Relaxed structures from a DFT study of one Mo atom on free-standing monolayer 1H-MoSe2 with O in place of one Se of the upper face

They can include metastable forms and reference structures, such as a clean host or a free molecule. Learned potentials proposed many of the starting structures, and made any amorphous part.

A slab (Mo28OSe53), relaxed in r2SCAN+rVV10:
82
Lattice="14.8664 8.5831 0 -14.8664 8.5831 0 0 0 17" pbc="T T F"
Se 0.015 0.242 6.419
Se -1.696 2.92 6.74
Se 1.707 3.01 6.66
Se -11.525 8.601 6.7
Se 4.993 2.898 6.768
Se -6.635 5.691 6.838
Se -3.33 5.723 6.816
Se 0.003 5.795 6.766
Se 3.344 5.804 6.79
Se 6.642 5.762 6.843
Se -8.258 8.571 6.799
Se -4.985 8.557 6.817
Se -1.66 8.591 6.834
Se 1.665 8.627 6.844
Se -6.593 11.449 6.837
Se 1.638 14.241 6.752
Se 4.927 14.298 6.822
Se 11.604 8.506 6.9
Se 4.979 8.633 6.868
Se 8.31 8.607 6.903
Se -3.314 11.425 6.876
Se -0.045 11.429 6.894
Se 6.589 11.448 6.876
Se 9.901 11.406 6.867
Se 3.258 11.466 6.883
Se -4.914 14.309 6.911
Se -1.594 14.274 7.035
Mo 1.649 1.077 8.235
Mo 0.171 15.68 8.183
Mo -1.502 1.01 8.339
Mo 0.017 3.854 8.368
Mo 3.322 3.866 8.402
Mo -11.63 6.717 8.418
Mo -9.93 9.56 8.412
Mo -3.302 3.816 8.473
Mo 6.607 3.827 8.471
Mo -8.292 6.679 8.478
Mo -4.984 6.656 8.483
Mo -1.658 6.669 8.462
Mo 1.665 6.695 8.458
Mo 4.972 6.706 8.494
Mo 8.272 6.682 8.534
Mo -6.632 9.523 8.476
Mo -3.35 9.483 8.492
Mo -0.003 9.515 8.522
Mo 9.992 9.53 8.55
Mo 3.307 9.558 8.529
Mo 6.626 9.555 8.544
Mo -4.972 12.375 8.538
Mo 1.574 12.386 8.541
Mo 4.922 12.424 8.522
Mo 8.251 12.39 8.521
Mo -1.685 12.262 8.613
Mo -3.298 15.189 8.631
O 0.144 0.272 9.34
Se 1.651 2.868 10.004
Se -11.676 8.665 10.005
Se -1.57 2.853 10.058
Se 4.926 2.87 10.085
Se -3.303 5.713 10.13
Se 0.011 5.704 10.086
Se 3.305 5.722 10.113
Se -9.996 5.788 10.123
Se -5.007 8.541 10.146
Se -1.676 8.537 10.147
Se -8.321 8.598 10.113
Se -4.921 2.873 10.171
Se -6.643 5.729 10.152
Se 6.594 5.718 10.157
Se 9.849 5.69 10.223
Se 1.659 8.556 10.163
Se 4.963 8.593 10.182
Se 8.306 8.597 10.194
Se 11.797 8.578 10.228
Se -3.395 11.298 10.201
Se -6.655 11.418 10.152
Se 0.004 11.377 10.23
Se 3.272 11.48 10.186
Se 6.588 11.473 10.187
Se 1.485 14.449 10.164
Mo -0.663 15.905 10.527
Se -2.017 13.921 10.581

A slab (Mo28OSe53, net moment 2 μB), relaxed in r2SCAN+rVV10:
82
Lattice="14.8664 8.5831 0 -14.8664 8.5831 0 0 0 17" pbc="T T F"
Se -0.027 0.117 6.4
Se -1.705 2.932 6.595
Se 1.667 2.877 6.649
Se 11.517 8.585 6.618
Se -6.642 5.745 6.742
Se 3.3 5.709 6.712
Se 6.603 5.691 6.726
Se -3.34 5.768 6.699
Se -0.02 5.763 6.673
Se -1.672 8.618 6.743
Se 1.63 8.59 6.726
Se 4.955 8.562 6.714
Se 8.238 8.57 6.698
Se -9.92 11.404 6.75
Se 6.582 11.449 6.733
Se 9.869 11.466 6.677
Se -4.971 14.285 6.708
Se -1.67 14.26 6.661
Se -11.596 8.509 6.801
Se -8.296 8.588 6.78
Se -4.979 8.613 6.763
Se -6.612 11.435 6.762
Se 3.287 11.446 6.782
Se -3.279 11.461 6.778
Se 0.024 11.46 6.796
Se 4.902 14.314 6.822
Se 1.628 14.293 6.86
Mo -1.638 0.993 8.181
Mo -0.103 15.522 8.166
Mo 1.504 0.968 8.261
Mo -3.324 3.828 8.318
Mo -0.027 3.822 8.284
Mo 11.571 6.69 8.318
Mo 9.912 9.548 8.319
Mo 3.275 3.798 8.369
Mo -8.267 6.68 8.431
Mo -4.972 6.686 8.394
Mo -1.669 6.681 8.362
Mo 1.635 6.664 8.36
Mo 4.953 6.653 8.375
Mo 8.261 6.67 8.37
Mo -9.964 9.522 8.425
Mo -6.632 9.542 8.431
Mo -3.313 9.55 8.423
Mo -0.011 9.529 8.416
Mo 3.309 9.489 8.383
Mo 6.609 9.524 8.373
Mo -8.275 12.386 8.405
Mo -4.955 12.414 8.407
Mo -1.618 12.431 8.436
Mo 4.965 12.375 8.436
Mo 8.249 12.399 8.376
Mo 1.662 12.349 8.504
Mo 3.265 15.198 8.54
O -0.122 0.15 9.27
Se -1.651 2.82 9.924
Se 11.638 8.628 9.923
Se 1.562 2.828 9.969
Se -4.941 2.854 9.996
Se -3.307 5.702 10.017
Se -0.021 5.688 9.993
Se 3.281 5.702 10.024
Se 6.609 5.722 10.041
Se 9.944 5.763 10.026
Se 1.648 8.543 10.045
Se 4.973 8.545 10.035
Se 8.291 8.587 10.01
Se -1.544 14.471 10.012
Se 4.909 2.859 10.058
Se -9.857 5.695 10.114
Se -6.598 5.708 10.059
Se -11.81 8.592 10.14
Se -8.303 8.591 10.091
Se -4.968 8.582 10.073
Se -1.665 8.559 10.059
Se 3.36 11.319 10.077
Se -0.024 11.416 10.111
Se 6.637 11.413 10.056
Se -6.614 11.462 10.073
Se -3.299 11.478 10.075
Se 2.028 13.918 10.55
Mo 0.748 15.936 10.6

A slab (Mo28OSe53), relaxed in r2SCAN+rVV10:
82
Lattice="14.8664 8.5831 0 -14.8664 8.5831 0 0 0 17" pbc="T T F"
Se -14.64 8.507 6.421
Se 1.696 2.916 6.702
Se -11.397 8.588 6.662
Se 1.689 14.269 6.743
Se -1.706 2.912 6.752
Se 5.015 2.907 6.771
Se -9.838 5.72 6.769
Se -6.554 5.744 6.846
Se -0.012 5.733 6.824
Se 3.302 5.761 6.801
Se 6.626 5.763 6.839
Se -8.159 8.609 6.792
Se 1.619 8.607 6.841
Se 4.925 8.602 6.82
Se -6.547 11.486 6.845
Se 3.299 11.452 6.818
Se 6.617 11.465 6.836
Se -3.299 5.704 6.885
Se 9.943 5.788 6.913
Se -4.892 8.611 6.87
Se -1.65 8.597 6.879
Se 8.245 8.615 6.878
Se 9.883 11.445 6.894
Se -3.249 11.508 6.905
Se -0.03 11.486 6.87
Se -1.689 14.411 6.902
Se 11.573 8.681 7.036
Mo -1.194 0.923 8.183
Mo -13.1 9.504 8.236
Mo 0.132 15.393 8.341
Mo 0.011 3.767 8.419
Mo 3.323 3.818 8.414
Mo -11.512 6.702 8.371
Mo -9.849 9.559 8.405
Mo -3.344 3.785 8.542
Mo 6.626 3.84 8.474
Mo -6.62 3.855 8.524
Mo -8.228 6.709 8.46
Mo -4.927 6.7 8.531
Mo -1.637 6.666 8.523
Mo 1.646 6.677 8.48
Mo 4.939 6.692 8.479
Mo 8.24 6.705 8.54
Mo -6.564 9.568 8.497
Mo -3.27 9.576 8.547
Mo -0.003 9.566 8.524
Mo 3.28 9.554 8.486
Mo 6.546 9.556 8.494
Mo -4.935 12.438 8.537
Mo 1.662 12.431 8.476
Mo 4.954 12.427 8.465
Mo 11.514 6.747 8.632
Mo 9.785 9.608 8.613
Mo -1.609 12.503 8.552
O -14.55 8.604 9.341
Se 1.674 2.753 10.007
Se -11.549 8.611 10.006
Se 4.957 2.862 10.087
Se 0.022 5.646 10.125
Se 3.293 5.692 10.116
Se -9.913 5.773 10.089
Se -8.249 8.616 10.115
Se 4.902 8.591 10.149
Se 3.304 11.481 10.133
Se 6.564 11.478 10.149
Se 1.694 14.412 10.06
Se -1.603 2.677 10.166
Se -5.003 2.93 10.23
Se -3.281 5.708 10.188
Se 6.57 5.726 10.155
Se 9.862 5.717 10.225
Se -6.618 5.773 10.165
Se -4.935 8.616 10.184
Se -1.628 8.583 10.189
Se 1.649 8.58 10.154
Se 8.096 8.609 10.202
Se -6.609 11.467 10.16
Se -3.261 11.51 10.197
Se 0.036 11.5 10.174
Se -1.531 14.543 10.229
Mo 13.453 8.672 10.53
Se 11.058 8.493 10.579

A slab (Mo28OSe53, net moment 2 μB), relaxed in r2SCAN+rVV10:
82
Lattice="14.8664 8.5831 0 -14.8664 8.5831 0 0 0 17" pbc="T T F"
Mo -1.746 1.008 5.829
Se -14.811 8.551 7.494
Se -1.664 2.903 7.744
Se 11.52 8.572 7.744
Se -4.983 2.876 7.815
Se 1.679 2.857 7.78
Se -9.907 5.719 7.827
Se -3.314 5.733 7.837
Se 0.007 5.739 7.821
Se 3.309 5.722 7.847
Se -11.551 8.595 7.787
Se -8.26 8.588 7.848
Se 8.244 8.585 7.837
Se -9.898 11.45 7.835
Se -3.302 11.439 7.847
Se 0.001 11.429 7.836
Se 3.299 11.442 7.848
Se -4.967 14.29 7.821
Se -1.636 14.283 7.78
Se 1.647 14.288 7.787
Se -6.615 5.731 7.851
Se 6.605 5.724 7.853
Se -4.959 8.587 7.86
Se -1.655 8.583 7.853
Se 1.655 8.584 7.854
Se 4.95 8.583 7.86
Se -6.607 11.44 7.854
Se 6.595 11.445 7.851
Mo -1.551 0.895 9.326
Mo 0.015 3.793 9.441
Mo -11.586 6.689 9.448
Mo -13.308 9.481 9.367
Mo -3.278 15.255 9.441
Mo 0.001 15.366 9.367
Mo -6.614 3.818 9.502
Mo -3.314 3.797 9.468
Mo 3.3 3.792 9.483
Mo 6.608 3.815 9.509
Mo -8.274 6.681 9.503
Mo -4.958 6.674 9.51
Mo -1.65 6.662 9.495
Mo 1.65 6.668 9.502
Mo 4.954 6.672 9.514
Mo 8.272 6.68 9.495
Mo -9.932 9.543 9.485
Mo -6.615 9.538 9.516
Mo -3.302 9.54 9.514
Mo 0 9.535 9.509
Mo 3.299 9.542 9.516
Mo 6.607 9.539 9.51
Mo 9.92 9.554 9.468
Mo -4.95 12.402 9.502
Mo -1.635 12.411 9.483
Mo 1.636 12.413 9.486
Mo 4.943 12.407 9.503
O -0.006 0.003 10.346
Se -1.614 2.755 11.056
Se 1.607 2.767 11.09
Se -4.942 2.853 11.142
Se -9.954 5.746 11.143
Se -3.296 5.687 11.149
Se 0 5.673 11.136
Se 9.953 5.746 11.136
Se -11.67 8.597 11.093
Se 8.293 8.593 11.149
Se 11.673 8.603 11.056
Se -1.593 14.39 11.091
Se 1.586 14.391 11.093
Se 4.939 2.853 11.154
Se -6.619 5.724 11.163
Se 3.292 5.692 11.157
Se 6.62 5.727 11.163
Se -8.292 8.588 11.161
Se -4.957 8.582 11.171
Se -1.65 8.568 11.163
Se 1.648 8.574 11.168
Se 4.955 8.584 11.171
Se -6.602 11.451 11.168
Se -3.284 11.468 11.157
Se -0.001 11.462 11.155
Se 3.282 11.469 11.161
Se 6.599 11.453 11.163

A slab (Mo28OSe53, net moment 4 μB), relaxed in r2SCAN+rVV10:
82
Lattice="14.8664 8.5831 0 -14.8664 8.5831 0 0 0 17" pbc="T T F"
Mo -0.003 2.037 5.738
Se -0.001 17.15 7.606
Se -1.676 2.856 7.85
Se 1.674 2.856 7.85
Se -6.613 5.725 7.945
Se -3.317 5.723 7.933
Se -0.001 5.735 7.9
Se 3.315 5.723 7.933
Se 6.611 5.725 7.945
Se -11.559 8.587 7.868
Se -8.262 8.586 7.936
Se -1.657 8.581 7.943
Se 1.655 8.581 7.943
Se 8.26 8.586 7.936
Se 11.556 8.587 7.869
Se -6.603 11.442 7.945
Se -3.299 11.441 7.94
Se -0.001 11.431 7.931
Se 3.297 11.441 7.94
Se 6.601 11.442 7.945
Se -9.895 11.451 7.923
Se 9.893 11.451 7.923
Se -4.959 14.299 7.919
Se -1.635 14.29 7.889
Se 1.632 14.29 7.889
Se 4.957 14.298 7.919
Se -4.959 8.584 7.951
Se 4.957 8.584 7.951
Mo 1.546 0.892 9.441
Mo 13.318 9.475 9.441
Mo -0.001 3.788 9.515
Mo -3.279 15.269 9.539
Mo 3.276 15.269 9.539
Mo -0.001 15.365 9.491
Mo -3.309 3.797 9.581
Mo 3.307 3.797 9.581
Mo -8.275 6.678 9.592
Mo -4.958 6.672 9.604
Mo -1.652 6.659 9.585
Mo 1.65 6.659 9.585
Mo 4.956 6.672 9.604
Mo 8.273 6.679 9.592
Mo -9.94 9.543 9.569
Mo -6.616 9.538 9.604
Mo -3.303 9.538 9.605
Mo -0.001 9.532 9.598
Mo 3.301 9.539 9.605
Mo 6.614 9.538 9.604
Mo 9.937 9.543 9.569
Mo -8.256 12.397 9.599
Mo -4.946 12.404 9.595
Mo -1.637 12.41 9.582
Mo 1.635 12.409 9.582
Mo 4.944 12.404 9.595
Mo 8.254 12.397 9.599
O -0.001 17.164 10.463
Se -1.605 2.762 11.167
Se 1.603 2.763 11.166
Se -3.295 5.694 11.248
Se -0.001 5.666 11.218
Se 3.293 5.694 11.248
Se 9.952 5.745 11.232
Se -11.678 8.598 11.174
Se -8.298 8.589 11.245
Se 8.296 8.589 11.245
Se 11.676 8.597 11.174
Se -9.926 11.433 11.245
Se 9.924 11.433 11.245
Se -0.001 11.455 11.249
Se 4.912 14.329 11.232
Se -1.598 14.383 11.198
Se 1.595 14.383 11.198
Se -6.621 5.724 11.256
Se 6.619 5.724 11.256
Se -4.96 8.583 11.262
Se -1.65 8.565 11.252
Se 1.648 8.565 11.252
Se 4.957 8.583 11.262
Se -6.601 11.45 11.258
Se -3.286 11.463 11.252
Se 3.284 11.464 11.252
Se 6.599 11.45 11.258

A slab (Mo28OSe53), relaxed in r2SCAN+rVV10:
82
Lattice="14.8664 8.5831 0 -14.8664 8.5831 0 0 0 17" pbc="T T F"
Se 0.091 17.095 6.4
Se -11.538 8.599 6.648
Se 1.691 14.234 6.594
Se -1.669 14.275 6.617
Se 4.921 2.884 6.749
Se -6.607 5.711 6.725
Se 9.89 5.729 6.706
Se -8.268 8.596 6.711
Se -4.969 8.604 6.714
Se -1.656 8.569 6.732
Se 1.659 8.552 6.741
Se 11.519 8.6 6.66
Se -3.321 11.443 6.697
Se 0.003 11.408 6.676
Se 3.33 11.401 6.698
Se 6.633 11.42 6.742
Se -6.632 11.466 6.725
Se 4.986 14.278 6.672
Se -4.924 2.884 6.795
Se 1.575 2.88 6.801
Se -3.305 5.717 6.782
Se -0.014 5.682 6.821
Se 3.294 5.698 6.779
Se 6.601 5.733 6.761
Se 4.975 8.559 6.762
Se 8.291 8.606 6.777
Se -1.669 2.858 6.859
Mo 13.394 9.327 8.166
Mo 0.045 15.261 8.18
Mo 11.584 6.686 8.318
Mo -13.272 9.412 8.26
Mo -1.638 12.404 8.318
Mo 1.658 12.385 8.317
Mo 3.301 15.243 8.283
Mo -6.614 3.819 8.415
Mo 3.269 3.787 8.424
Mo 6.594 3.817 8.404
Mo -8.273 6.678 8.359
Mo -4.99 6.715 8.382
Mo -1.662 6.706 8.435
Mo 1.656 6.677 8.43
Mo 4.952 6.662 8.43
Mo 8.278 6.678 8.406
Mo -9.936 9.531 8.368
Mo 0 9.538 8.375
Mo 3.309 9.528 8.393
Mo 6.619 9.533 8.421
Mo -6.624 9.556 8.374
Mo -3.309 9.555 8.372
Mo 9.961 9.559 8.435
Mo -4.955 12.413 8.369
Mo 4.956 12.391 8.361
Mo -0.067 3.822 8.541
Mo -3.335 3.858 8.504
O 0.073 16.995 9.269
Se 1.621 14.337 9.923
Se -1.572 14.358 9.922
Se -6.64 5.75 10.044
Se -11.632 8.532 9.968
Se -8.284 8.584 10.022
Se -4.975 8.628 10.034
Se 11.764 8.603 10.01
Se -6.602 11.456 10.04
Se -3.28 11.48 10.01
Se 0.006 11.471 9.995
Se 3.29 11.462 10.016
Se -4.899 14.323 10.025
Se 4.92 14.315 9.992
Se 1.54 2.653 10.14
Se 3.293 5.691 10.09
Se 6.623 5.718 10.071
Se -3.379 5.844 10.076
Se 0.008 5.793 10.114
Se -1.66 8.636 10.055
Se 1.65 8.609 10.058
Se 4.953 8.583 10.072
Se 8.296 8.581 10.074
Se -9.931 11.415 10.057
Se 9.88 11.447 10.11
Se 6.584 11.456 10.058
Se -1.794 3.392 10.55
Mo -0.685 1.276 10.6

A slab (Mo28OSe53), relaxed in r2SCAN+rVV10:
82
Lattice="14.8664 8.5831 0 -14.8664 8.5831 0 0 0 17" pbc="T T F"
Se 11.329 8.444 6.481
Se 0.096 17.09 6.601
Se -1.683 3.128 6.702
Se -1.591 14.275 6.722
Se -4.953 2.913 6.765
Se -6.615 5.734 6.777
Se 6.566 5.7 6.828
Se -3.327 5.808 6.819
Se 4.94 8.528 6.823
Se -11.516 8.556 6.766
Se -8.27 8.596 6.811
Se -4.975 8.635 6.79
Se -1.658 8.611 6.807
Se 1.653 8.557 6.834
Se 8.222 8.573 6.771
Se 0.008 11.421 6.782
Se 3.323 11.395 6.78
Se 6.61 11.409 6.778
Se -6.654 11.461 6.812
Se -3.315 11.46 6.787
Se 1.7 14.244 6.751
Se -4.987 14.271 6.762
Se 4.988 14.267 6.765
Se 4.877 2.86 6.867
Se 3.26 5.643 6.884
Se -0.004 5.748 6.873
Se 1.51 2.769 7.004
Mo 13.104 9.574 7.835
Mo -3.254 15.253 8.333
Mo -8.261 6.662 8.442
Mo -4.997 6.736 8.445
Mo 8.26 6.672 8.439
Mo 9.942 9.554 8.355
Mo -4.968 12.405 8.45
Mo -1.638 12.414 8.426
Mo 1.677 12.362 8.43
Mo 4.968 12.367 8.435
Mo 8.25 12.395 8.429
Mo 0.074 15.245 8.383
Mo 3.349 15.216 8.422
Mo 6.574 3.807 8.498
Mo -3.342 3.9 8.477
Mo 4.934 6.642 8.507
Mo -1.665 6.745 8.496
Mo 1.645 6.68 8.523
Mo -13.16 9.249 8.524
Mo -9.924 9.513 8.486
Mo -0.006 9.548 8.469
Mo 3.312 9.521 8.473
Mo 6.604 9.516 8.454
Mo -6.621 9.561 8.465
Mo -3.313 9.573 8.457
Mo 3.231 3.748 8.553
Mo -0.153 3.936 8.635
O 0.421 16.8 9.694
Mo -0.671 1.283 9.809
Se 11.829 8.681 9.864
Se -1.602 14.368 10.038
Se -6.62 5.715 10.098
Se 6.627 5.726 10.14
Se -3.384 5.832 10.114
Se 9.974 5.768 10.054
Se -8.249 8.564 10.118
Se -4.972 8.628 10.118
Se 1.653 8.615 10.145
Se 4.965 8.571 10.136
Se 8.327 8.596 10.065
Se -1.673 8.651 10.141
Se 3.32 11.435 10.108
Se 6.617 11.428 10.1
Se 9.899 11.425 10.071
Se -6.609 11.461 10.131
Se -3.295 11.489 10.103
Se 0.002 11.469 10.099
Se 1.676 14.263 10.067
Se 4.974 14.262 10.096
Se 1.5 2.691 10.221
Se 3.28 5.683 10.184
Se -0.018 5.859 10.215
Se -11.491 8.463 10.173
Se -9.936 11.408 10.169
Se -1.804 3.355 10.519

A slab (Mo28OSe53, net moment 2 μB), relaxed in r2SCAN+rVV10:
82
Lattice="14.8664 8.5831 0 -14.8664 8.5831 0 0 0 17" pbc="T T F"
Se -14.748 8.515 6.649
Se -11.316 8.422 6.735
Se 8.07 8.43 6.841
Se 1.573 2.754 6.938
Se -1.633 3.123 6.863
Se 6.526 5.636 6.933
Se -6.529 5.679 6.943
Se 3.26 5.679 6.939
Se -3.285 5.937 6.867
Se 0.01 5.937 6.864
Se -8.178 8.538 6.927
Se 4.905 8.536 6.947
Se 11.435 8.467 6.881
Se 1.666 8.637 6.95
Se -9.943 11.391 6.914
Se -6.628 11.426 6.935
Se 3.349 11.426 6.927
Se 6.673 11.377 6.939
Se 0.028 11.48 6.937
Se 5.077 14.202 6.897
Se -5.023 14.253 6.923
Se -1.604 14.32 6.912
Se 1.717 14.258 6.882
Se -4.938 8.642 6.955
Se -1.639 8.706 6.954
Se 10.024 11.349 7.005
Se -3.294 11.496 6.957
Mo -12.92 9.17 8.417
Mo -0.301 1.619 8.454
Mo -11.437 6.605 8.52
Mo 11.913 10.253 8.546
Mo 0.093 15.311 8.492
Mo 3.27 3.744 8.568
Mo -3.245 4.194 8.595
Mo -0.009 4.175 8.576
Mo -8.191 6.622 8.582
Mo 4.902 6.616 8.601
Mo 8.151 6.599 8.594
Mo -4.925 6.732 8.612
Mo 1.65 6.724 8.606
Mo -1.634 6.809 8.613
Mo 9.61 9.218 8.579
Mo -9.882 9.46 8.552
Mo -6.598 9.543 8.605
Mo 3.31 9.548 8.607
Mo 6.573 9.458 8.6
Mo -3.294 9.607 8.62
Mo 0.025 9.602 8.614
Mo -8.31 12.327 8.592
Mo 5.022 12.337 8.586
Mo 8.311 12.35 8.594
Mo -4.996 12.39 8.602
Mo -1.609 12.448 8.597
Mo 1.708 12.401 8.579
Mo -3.331 15.164 8.563
O -14.595 8.516 9.481
Se 1.53 2.665 10.1
Se 3.259 5.643 10.246
Se -8.234 8.539 10.237
Se 11.495 8.481 10.226
Se 10.034 11.335 10.16
Se -9.973 11.362 10.23
Se 6.666 11.389 10.25
Se 5.025 14.24 10.229
Se -4.996 14.277 10.25
Se 1.697 14.348 10.192
Se -1.558 14.417 10.202
Se -1.601 3.02 10.254
Se 6.53 5.63 10.261
Se -6.555 5.677 10.251
Se 0.014 5.893 10.339
Se -11.463 8.441 10.259
Se 8.093 8.434 10.344
Se 4.911 8.534 10.263
Se -4.952 8.64 10.274
Se 1.671 8.632 10.273
Se -1.633 8.702 10.284
Se -6.639 11.432 10.268
Se -3.288 11.522 10.261
Se 0.042 11.514 10.26
Se 3.343 11.457 10.258
Se -3.281 5.913 10.351

A slab (Mo28OSe53), relaxed in r2SCAN+rVV10:
82
Lattice="14.8664 8.5831 0 -14.8664 8.5831 0 0 0 17" pbc="T T F"
Se 0 16.649 5.699
Mo -0.001 0.759 7.577
Se -1.607 2.801 7.848
Se 1.604 2.801 7.849
Se -9.922 5.73 7.936
Se -6.615 5.722 7.941
Se -3.307 5.697 7.933
Se -0.001 5.719 7.914
Se 3.305 5.697 7.933
Se 6.613 5.723 7.94
Se 9.92 5.731 7.936
Se -4.96 8.59 7.938
Se -1.656 8.591 7.923
Se 1.653 8.591 7.923
Se 4.957 8.59 7.938
Se -9.909 11.426 7.942
Se -6.609 11.446 7.942
Se 6.607 11.445 7.943
Se 9.907 11.426 7.943
Se -3.289 11.477 7.93
Se -0.002 11.473 7.914
Se 3.287 11.477 7.93
Se -1.606 14.395 7.907
Se 1.604 14.395 7.907
Se -11.613 8.588 7.953
Se -8.287 8.588 7.953
Se 8.285 8.587 7.952
Se 11.612 8.589 7.953
Mo -0.001 15.531 9.495
Mo -6.601 3.813 9.599
Mo -3.284 3.765 9.584
Mo -0.002 3.785 9.561
Mo 3.282 3.765 9.584
Mo 6.599 3.813 9.599
Mo -11.587 6.691 9.585
Mo -8.27 6.675 9.602
Mo -4.953 6.671 9.589
Mo -1.65 6.666 9.574
Mo 1.647 6.665 9.573
Mo 4.951 6.671 9.588
Mo 8.268 6.675 9.602
Mo 11.586 6.692 9.585
Mo -13.307 9.479 9.624
Mo -9.948 9.539 9.617
Mo -6.616 9.538 9.598
Mo 6.614 9.537 9.598
Mo 9.945 9.538 9.617
Mo 13.305 9.48 9.624
Mo -3.298 9.554 9.584
Mo -0.002 9.553 9.576
Mo 3.295 9.554 9.584
Mo -4.95 12.41 9.591
Mo 4.947 12.409 9.591
Mo -1.623 12.452 9.574
Mo 1.62 12.452 9.574
O -0.002 0.044 10.663
Se -3.295 5.692 11.23
Se -0.001 5.701 11.221
Se 3.292 5.692 11.23
Se -4.946 8.588 11.244
Se -1.648 8.585 11.231
Se 1.645 8.585 11.231
Se 4.944 8.588 11.244
Se -3.274 11.48 11.235
Se -0.001 11.477 11.232
Se 3.271 11.48 11.235
Se -4.932 14.311 11.248
Se 4.93 14.31 11.248
Se -1.562 14.421 11.199
Se 1.56 14.42 11.199
Se -1.61 2.821 11.256
Se 1.608 2.821 11.255
Se -4.933 2.862 11.258
Se 4.931 2.863 11.258
Se -6.605 5.725 11.253
Se 6.603 5.726 11.253
Se -11.605 8.545 11.301
Se 11.604 8.546 11.301
Se -8.275 8.584 11.258
Se 8.273 8.584 11.258
Se -6.604 11.449 11.252
Se 6.602 11.448 11.252

A slab (Mo28OSe53, net moment 2 μB), relaxed in r2SCAN+rVV10:
82
Lattice="14.8664 8.5831 0 -14.8664 8.5831 0 0 0 17" pbc="T T F"
Se 0.001 16.648 5.7
Mo -0.002 0.759 7.575
Se -1.607 2.803 7.85
Se 1.604 2.803 7.848
Se -9.922 5.732 7.936
Se -6.615 5.724 7.941
Se -3.307 5.699 7.934
Se -0.001 5.721 7.914
Se 3.305 5.699 7.933
Se 6.613 5.724 7.94
Se 9.919 5.732 7.936
Se -4.96 8.591 7.938
Se -1.656 8.592 7.924
Se 1.653 8.592 7.924
Se 4.957 8.591 7.938
Se -9.909 11.427 7.942
Se -6.61 11.446 7.943
Se 6.607 11.447 7.943
Se 9.907 11.427 7.943
Se -3.289 11.477 7.93
Se -0.001 11.474 7.913
Se 3.287 11.478 7.93
Se -1.606 14.396 7.906
Se 1.604 14.396 7.906
Se -11.613 8.59 7.953
Se -8.287 8.588 7.953
Se 8.285 8.588 7.952
Se 11.612 8.589 7.953
Mo -0.001 15.532 9.493
Mo -6.601 3.814 9.599
Mo -3.284 3.766 9.584
Mo -0.001 3.787 9.561
Mo 3.282 3.766 9.583
Mo 6.598 3.814 9.599
Mo -11.587 6.693 9.585
Mo -8.27 6.676 9.602
Mo -4.953 6.672 9.589
Mo -1.65 6.667 9.574
Mo 1.647 6.667 9.574
Mo 4.951 6.672 9.589
Mo 8.267 6.676 9.602
Mo 11.585 6.692 9.585
Mo -13.308 9.481 9.622
Mo -9.948 9.54 9.616
Mo -6.616 9.539 9.598
Mo 6.614 9.539 9.598
Mo 9.945 9.539 9.616
Mo 13.305 9.48 9.623
Mo -3.298 9.556 9.584
Mo -0.001 9.555 9.576
Mo 3.295 9.556 9.584
Mo -4.95 12.41 9.591
Mo 4.947 12.41 9.59
Mo -1.623 12.453 9.574
Mo 1.621 12.453 9.573
O -0.001 0.045 10.66
Se -3.295 5.694 11.231
Se -0.001 5.702 11.221
Se 3.292 5.694 11.23
Se -4.946 8.589 11.244
Se -1.648 8.587 11.232
Se 1.646 8.587 11.231
Se 4.944 8.589 11.243
Se -3.274 11.481 11.235
Se -0.001 11.478 11.232
Se 3.272 11.481 11.235
Se -4.932 14.312 11.248
Se 4.93 14.312 11.248
Se -1.562 14.422 11.198
Se 1.56 14.422 11.198
Se -1.61 2.822 11.256
Se 1.608 2.822 11.255
Se -4.933 2.864 11.258
Se 4.93 2.864 11.258
Se -6.606 5.726 11.254
Se 6.603 5.727 11.253
Se -11.606 8.547 11.3
Se 11.604 8.546 11.3
Se -8.275 8.585 11.258
Se 8.273 8.585 11.258
Se -6.604 11.45 11.252
Se 6.602 11.45 11.252

A slab (Mo28OSe53, net moment 2 μB), relaxed in r2SCAN+rVV10:
82
Lattice="14.8664 8.5831 0 -14.8664 8.5831 0 0 0 17" pbc="T T F"
Se -14.549 8.399 6.561
Se -1.661 3.253 6.778
Se 11.218 8.395 6.779
Se -11.449 8.576 6.95
Se -5.008 2.891 6.997
Se 1.655 2.864 7.023
Se -9.871 5.699 6.999
Se -6.61 5.752 7.027
Se -3.341 5.825 7.032
Se -8.227 8.596 7.038
Se 8.151 8.563 7.032
Se 3.308 11.409 7.038
Se 6.58 11.43 7.027
Se 1.715 14.209 6.95
Se -1.653 14.3 7.023
Se 4.958 2.876 7.05
Se 3.288 5.718 7.072
Se 6.573 5.711 7.067
Se 0.021 5.794 7.062
Se -4.957 8.632 7.065
Se -1.66 8.617 7.067
Se 1.639 8.593 7.073
Se 4.912 8.559 7.065
Se -6.622 11.45 7.072
Se -0.012 11.434 7.051
Se -3.309 11.458 7.072
Se -5.007 14.251 7.062
Mo -1.636 0.944 7.422
Mo -13.176 9.428 8.543
Mo 0.113 15.279 8.544
Mo -3.353 3.878 8.634
Mo -11.539 6.661 8.617
Mo 9.831 9.547 8.634
Mo -6.636 3.831 8.667
Mo -0.027 3.84 8.668
Mo 3.285 3.79 8.706
Mo 6.591 3.814 8.731
Mo -8.261 6.682 8.685
Mo -4.978 6.719 8.706
Mo -1.663 6.71 8.714
Mo 1.651 6.694 8.735
Mo 4.932 6.662 8.735
Mo 8.224 6.667 8.713
Mo 11.527 6.685 8.669
Mo -9.892 9.531 8.683
Mo 3.288 9.534 8.728
Mo 6.558 9.534 8.706
Mo -6.614 9.55 8.728
Mo -3.304 9.563 8.735
Mo -0.008 9.551 8.731
Mo -4.972 12.389 8.735
Mo -1.64 12.426 8.706
Mo 1.665 12.383 8.683
Mo 4.949 12.395 8.685
Mo -1.327 0.765 9.549
O -14.535 8.391 9.667
Se 1.591 2.736 10.276
Se -4.972 2.87 10.281
Se -9.928 5.731 10.324
Se -6.627 5.724 10.348
Se -3.338 5.741 10.341
Se -11.587 8.562 10.283
Se 8.225 8.603 10.341
Se 6.595 11.459 10.348
Se 1.658 14.335 10.283
Se -1.574 14.419 10.276
Se -1.714 3.028 10.439
Se -0.006 5.719 10.357
Se 3.28 5.685 10.387
Se 6.592 5.719 10.392
Se 9.91 5.728 10.357
Se -8.273 8.574 10.364
Se -4.963 8.604 10.387
Se -1.658 8.597 10.392
Se 1.64 8.596 10.397
Se 4.933 8.579 10.387
Se 11.387 8.552 10.439
Se -9.937 11.422 10.367
Se -6.625 11.447 10.397
Se -3.284 11.483 10.387
Se 0.006 11.477 10.367
Se 3.304 11.46 10.364
